Relaxed structures: Mg4MnSTe4

In Mg4MnSTe4, every Mn atom was replaced by Cr, Fe, Co or Ni. Each began in the structure of Mg4MnSTe4, and the atoms and the lattice relaxed within its symmetry.

Mg4CrSTe4 (I-4), spin-polarized, relaxed in PBEsol (Quantum ESPRESSO):
{"group": "I-4", "cell": {"a": 10.189, "c": 5.738}, "sites": [["Cr", "2a", 0, 0, 0], ["Mg", "8g", 0.0811, 0.3072, 0.5326], ["S", "2d", 0, 0.5, 0.75], ["Te", "8g", 0.1041, 0.7954, 0.2233]]}

Mg4FeSTe4 (I-4), spin-polarized, relaxed in PBEsol (Quantum ESPRESSO):
{"group": "I-4", "cell": {"a": 9.757, "c": 6.23}, "sites": [["Fe", "2a", 0, 0, 0], ["Mg", "8g", 0.0918, 0.3129, 0.5268], ["S", "2d", 0, 0.5, 0.75], ["Te", "8g", 0.0949, 0.8025, 0.2377]]}

Mg4CoSTe4 (I-4), spin-polarized, relaxed in PBEsol (Quantum ESPRESSO):
{"group": "I-4", "cell": {"a": 9.714, "c": 6.205}, "sites": [["Co", "2a", 0, 0, 0], ["Mg", "8g", 0.0912, 0.3114, 0.5271], ["S", "2d", 0, 0.5, 0.75], ["Te", "8g", 0.0934, 0.8047, 0.2322]]}

Mg4NiSTe4 (I-4), spin-polarized, relaxed in PBEsol (Quantum ESPRESSO):
{"group": "I-4", "cell": {"a": 9.747, "c": 6.123}, "sites": [["Mg", "8g", 0.0891, 0.3101, 0.5273], ["Ni", "2a", 0, 0, 0], ["S", "2d", 0, 0.5, 0.75], ["Te", "8g", 0.0939, 0.8056, 0.227]]}
